Relaxed surfaces of SrNbN2 (R-3m)

Miller indices refer to the conventional cell with roughly a = 3.2 Å, c = 17.6 Å. A slab's termination, or an adsorbate's site, needn't be the most stable one. Unless it was free, the lattice is the bulk crystal's, which may come from another functional.

A (10-14) slab (14 N, 7 Nb and 7 Sr atoms), relaxed in r2SCAN:
28
Lattice="3.2331 0 0 0 6.9503 0 0 0 29.9035" pbc="T T F"
Sr 1.617 2.34 7.628
N 0 4.529 7.803
N 0 0.386 7.962
Nb 1.617 5.886 8.131
N 1.617 5.919 10.06
Nb 0 0.585 10.296
N 1.617 1.964 10.266
Sr 0 3.853 10.264
N 0 0.467 12.452
Nb 1.617 1.947 12.569
Sr 1.617 5.436 12.578
N 0 3.443 12.796
N 1.617 2.013 14.801
Sr 0 0 14.952
Nb 0 3.475 14.952
N 1.617 4.938 15.102
N 0 3.507 17.107
Sr 1.617 1.515 17.326
Nb 1.617 5.004 17.334
N 0 6.483 17.451
Sr 0 3.097 19.639
N 1.617 4.987 19.638
Nb 0 6.365 19.608
N 1.617 1.031 19.843
Nb 1.617 1.064 21.773
N 0 6.564 21.942
N 0 2.421 22.101
Sr 1.617 4.61 22.275

A (10-11) slab (24 N, 12 Nb and 12 Sr atoms), relaxed in r2SCAN:
48
Lattice="6.1525 0 0 1.699 6.2391 0 0 0 31.9909" pbc="T T F"
Sr 3.136 5.844 6.683
N 2.535 0.94 8.387
N 3.39 4.14 8.402
Nb 3.772 2.325 9.18
Nb 4.795 5.406 9.447
N 4.703 0.348 9.912
N 5.567 3.552 9.909
Sr 0.72 1.486 10.135
Sr 1.653 4.572 10.223
N 3.073 2.509 11.046
N 3.881 5.655 11.109
Nb 3.988 0.648 11.98
Nb 4.809 3.665 11.966
N 5.644 1.811 12.506
N 6.434 4.953 12.579
Sr 1.68 2.895 13.166
Sr 2.529 6.014 13.191
N 3.095 0.836 13.857
N 3.933 3.961 13.887
Nb 4.782 2.074 14.637
Nb 5.627 5.134 14.689
N 6.462 3.282 15.317
N 5.596 0.13 15.362
Sr 1.694 1.224 15.981
Sr 2.553 4.322 16.01
N 4.804 5.415 16.629
N 3.938 2.263 16.674
Nb 4.773 0.411 17.301
Nb 5.618 3.471 17.354
N 6.467 1.584 18.104
N 7.305 4.709 18.134
Sr 2.567 2.65 18.825
Sr 3.417 5.77 18.8
N 3.966 0.592 19.412
N 4.756 3.734 19.485
Nb 5.591 1.88 20.025
Nb 6.412 4.897 20.011
N 1.175 3.036 20.945
N 2.066 6.129 20.882
Sr 2.595 0.973 21.768
Sr 3.527 4.059 21.856
N 4.833 1.993 22.082
N 5.697 5.197 22.079
Nb 5.605 0.139 22.544
Nb 6.628 3.22 22.811
N 0.858 1.405 23.589
N 1.712 4.605 23.604
Sr 2.811 5.94 25.308
